Relaxed structures: GaAs0.8125P0.1875/In0.5Ga0.5P on GaAs(001)

Each layer is strained to the substrate's lattice, and an alloy is one quasirandom cell.

A superlattice of the two layers (As20Ga36In12P28), relaxed in r2SCAN:
96
Lattice="7.9917 0 0 0 7.9917 0 0 0 33.7137" pbc="T T T"
Ga 4.014 4.01 0.706
Ga 7.972 4.022 0.684
Ga 4.014 7.973 0.676
Ga 7.971 7.961 0.677
As 1.995 4.025 2.084
As 5.996 4.006 2.124
As 1.999 7.959 2.071
As 5.99 7.98 2.111
Ga 1.992 1.995 3.453
Ga 5.999 1.995 3.5
Ga 2.036 5.995 3.53
Ga 5.955 5.995 3.54
As 0.01 1.996 4.9
As 3.984 1.996 4.873
As 0.002 5.995 4.911
P 3.993 5.994 4.885
Ga 3.992 4.039 6.241
Ga 3.992 7.948 6.241
Ga 0.003 0 6.315
Ga 0.003 3.996 6.315
As 2.023 4.004 7.691
As 5.968 4.002 7.686
As 2.022 7.985 7.688
As 5.969 7.986 7.683
Ga 2.052 1.996 9.09
Ga 5.939 1.996 9.089
Ga 2.045 5.997 9.104
Ga 5.946 5.997 9.103
P 3.995 1.993 10.449
As 0 1.998 10.46
As 0.002 5.996 10.466
P 3.994 6 10.456
Ga 3.993 0.005 11.781
Ga 3.994 3.993 11.753
Ga 0.003 4 11.872
Ga 0.002 7.989 11.876
As 2.027 0.004 13.249
As 2.043 3.995 13.222
As 5.949 4.003 13.208
As 5.965 7.99 13.235
Ga 5.963 2.014 14.617
Ga 2.073 5.984 14.646
Ga 5.92 5.985 14.641
Ga 2.033 2.012 14.653
As 7.989 5.924 15.946
As 7.973 2.079 15.991
P 3.999 5.997 16.045
As 4.019 1.993 16.088
Ga 7.97 4.026 17.448
Ga 4.007 4.059 17.428
Ga 4.013 7.926 17.449
In 7.97 7.975 17.513
P 2 4.011 18.706
P 5.981 4.089 18.786
P 2.124 7.985 18.839
P 5.863 7.889 18.918
In 2.055 2.046 20.292
In 5.945 2.034 20.29
Ga 5.949 5.947 20.268
In 2.031 5.954 20.313
P 7.868 5.988 21.637
P 0.003 1.992 21.746
P 4.113 5.881 21.763
P 4.002 2.111 21.892
Ga 4.041 4.037 23.238
In 7.955 4.025 23.223
In 4.034 7.954 23.234
In 7.946 7.951 23.226
P 2.107 4.102 24.588
P 5.891 3.997 24.707
P 1.994 7.88 24.708
P 5.991 0.006 24.826
Ga 2.04 5.951 26.047
In 2.036 2.032 26.061
Ga 5.954 2.038 26.08
Ga 5.963 5.961 26.06
P 0.004 5.879 27.304
P 7.885 2.116 27.419
P 4.003 5.986 27.427
P 4.104 1.997 27.542
Ga 4.03 4.029 28.801
Ga 7.954 4.039 28.778
Ga 4.041 7.95 28.801
In 7.959 7.955 28.752
P 1.99 3.999 30.036
P 2.092 0 30.111
P 5.997 4.11 30.165
P 5.912 7.876 30.241
In 2.01 2.021 31.605
In 5.984 2.016 31.608
In 2.012 5.974 31.605
Ga 5.975 5.973 31.64
P 7.901 5.989 33.036
P 0.001 1.998 33.136
P 4.083 5.973 33.07
P 3.997 2.012 33.151
